Relaxed point defects in ZnTe4Be3 (P3m1)

Each is one defect in a periodic cell, named by the atoms that it adds and removes. Nearby atoms may have rearranged, and its site needn't be the most stable one. Unless it was free, the lattice is the bulk crystal's, which may come from another functional.

One interstitial H atom (Be21HTe28Zn7, charge +1), loosely relaxed in r2SCAN+rVV10:
57
Lattice="-8.1001 -7.0149 0 -10.1251 3.5074 0 0 0 -13.4161" pbc="T T T"
Zn -12.145 -4.662 -13.414
Zn -8.219 -4.711 -13.351
Zn -6.098 -1.201 -13.392
Zn -2.033 -1.17 -13.402
Zn -14.113 -1.078 -13.412
Zn -8.165 2.038 -13.291
Te -12.131 -4.662 -10.824
Te -8.087 -4.663 -10.792
Te -10.107 -1.153 -10.838
Te -6.061 -1.15 -10.814
Te -2.008 -1.158 -10.818
Te -14.154 -1.148 -10.825
Te -8.083 2.359 -10.776
Be -10.114 -5.832 -10.018
Be -16.171 -2.292 -10.024
Be -12.124 -2.316 -10.031
Be -8.086 -2.301 -10.023
Be -4.031 -2.312 -10.025
Be -10.12 1.182 -10.012
Be -6.038 1.189 -10.017
Te -10.117 -5.828 -7.578
Te -16.186 -2.316 -7.582
Te -12.134 -2.319 -7.583
Te -8.091 -2.315 -7.58
Te -4.042 -2.312 -7.582
Te -10.117 1.189 -7.568
Te -6.063 1.192 -7.574
Be -12.141 -4.666 -6.774
Be -8.095 -4.666 -6.794
Be -14.157 -1.153 -6.794
Be -10.116 -1.163 -6.772
Be -6.069 -1.159 -6.777
Be -2.021 -1.159 -6.776
Be -8.091 2.349 -6.783
Te -12.139 -4.662 -4.319
Te -8.1 -4.656 -4.343
Te -10.108 -1.158 -4.317
Te -6.065 -1.153 -4.324
Te -2.012 -1.154 -4.325
Te -14.146 -1.141 -4.345
Te -8.088 2.361 -4.322
Be -16.182 -2.288 -3.626
Be -10.108 1.191 -3.555
Be -10.11 -5.828 -3.542
Be -12.134 -2.317 -3.531
Be -8.081 -2.323 -3.538
Be -4.036 -2.308 -3.538
Be -6.065 1.19 -3.546
Te -16.178 -2.194 -1.152
Te -10.154 -5.861 -1.097
Te -8.064 -2.402 -1.084
Te -12.15 -2.324 -1.085
Te -4.056 -2.278 -1.092
Te -10.163 1.153 -1.107
Te -6.059 1.151 -1.083
H -15.395 -3.757 -0.976
Zn -10.1 -1.203 -0.021

One interstitial H atom (Be21HTe28Zn7, charge -1), loosely relaxed in r2SCAN+rVV10:
57
Lattice="-8.1001 -7.0149 0 -10.1251 3.5074 0 0 0 -13.4161" pbc="T T T"
Zn -12.223 -4.654 -13.349
Zn -10.146 -1.238 -13.347
Te -7.996 -4.679 -10.851
Te -2.163 -1.206 -10.937
Te -8.074 2.385 -10.856
Te -12.17 -4.672 -10.802
Te -10.111 -1.179 -10.799
Te -6.117 -1.172 -10.819
Te -14.108 -1.135 -10.84
Be -12.107 -2.363 -10.088
Be -8.152 -2.355 -10.062
Be -16.078 -2.294 -10.093
Be -6.069 1.206 -10.067
Be -4.103 -2.327 -10.023
Be -9.341 -6.36 -9.731
Be -10.203 2.094 -9.741
H -0.13 -0.079 -9.204
Te -8.109 -2.359 -7.586
Te -16.184 -2.333 -7.595
Te -12.169 -2.339 -7.596
Te -4.059 -2.32 -7.565
Te -6.109 1.169 -7.591
Te -10.136 -5.852 -7.505
Te -10.15 1.167 -7.506
Be -12.19 -4.677 -6.793
Be -14.182 -1.174 -6.774
Be -10.14 -1.209 -6.791
Be -6.101 -1.177 -6.774
Be -8.096 -4.699 -6.748
Be -2.032 -1.171 -6.689
Be -8.119 2.338 -6.748
Te -12.158 -4.681 -4.328
Te -8.096 -4.684 -4.298
Te -14.181 -1.174 -4.32
Te -10.132 -1.179 -4.327
Te -6.091 -1.173 -4.317
Te -2.045 -1.18 -4.257
Te -8.105 2.337 -4.297
Be -10.132 -5.835 -3.491
Be -16.196 -2.336 -3.499
Be -12.155 -2.337 -3.516
Be -8.107 -2.339 -3.504
Be -4.075 -2.345 -3.498
Be -10.128 1.16 -3.492
Be -6.078 1.171 -3.507
Te -10.178 -5.813 -1.066
Te -16.212 -2.351 -1.075
Te -12.163 -2.345 -1.092
Te -8.12 -2.345 -1.077
Te -4.089 -2.344 -1.075
Te -10.138 1.116 -1.068
Te -6.091 1.162 -1.08
Zn -2.033 -1.167 -0.107
Zn -8.121 -4.698 -0.027
Zn -14.179 -1.185 -0.017
Zn -6.108 -1.175 0.001
Zn -8.134 2.311 -0.032

One interstitial H atom (Be21HTe28Zn7, atomic moments summing to 0.7 μB), loosely relaxed in r2SCAN+rVV10:
57
Lattice="-8.1001 -7.0149 0 -10.1251 3.5074 0 0 0 -13.4161" pbc="T T T"
Zn -8.05 -4.672 -13.41
Zn -8.075 2.4 -13.405
Te -12.125 -4.66 -10.829
Te -8.072 -4.658 -10.815
Te -14.143 -1.154 -10.829
Te -10.093 -1.158 -10.827
Te -6.044 -1.155 -10.839
Te -1.993 -1.151 -10.846
Te -8.068 2.352 -10.812
Be -10.098 -5.825 -10.035
Be -16.169 -2.316 -10.013
Be -12.115 -2.318 -10.028
Be -8.066 -2.314 -10.028
Be -4.016 -2.316 -10.041
Be -10.098 1.187 -10.033
Be -6.041 1.185 -10.033
Te -10.099 -5.82 -7.591
Te -16.156 -2.304 -7.564
Te -12.112 -2.314 -7.583
Te -8.064 -2.304 -7.582
Te -4.021 -2.311 -7.598
Te -10.104 1.193 -7.589
Te -6.04 1.194 -7.588
Be -12.124 -4.656 -6.77
Be -8.073 -4.656 -6.787
Be -10.095 -1.153 -6.762
Be -6.039 -1.151 -6.773
Be -2.009 -1.153 -6.783
Be -8.072 2.353 -6.796
Be -14.112 -1.133 -6.733
Te -8.143 -4.615 -4.358
Te -8.06 2.264 -4.37
Te -12.155 -4.659 -4.325
Te -14.121 -1.155 -4.326
Te -10.104 -1.158 -4.314
Te -6.034 -1.175 -4.322
Te -2.02 -1.147 -4.345
Be -4.004 -2.37 -3.56
Be -12.142 -2.311 -3.551
Be -10.119 -5.824 -3.545
Be -8.08 -2.314 -3.524
Be -10.11 1.222 -3.522
Be -6.043 1.16 -3.527
Be -17.119 -2.885 -3.154
H -18.185 -3.508 -2.607
Te -10.109 -5.799 -1.095
Te -12.108 -2.31 -1.1
Te -8.051 -2.336 -1.085
Te -4.002 -2.287 -1.106
Te -10.075 1.163 -1.081
Te -6.059 1.208 -1.087
Te -16.123 -2.288 -1.046
Zn -12.116 -4.637 -0.012
Zn -10.068 -1.155 -0.01
Zn -14.092 -1.099 -0.011
Zn -6.027 -1.127 -0.023
Zn -1.958 -1.123 -0.035
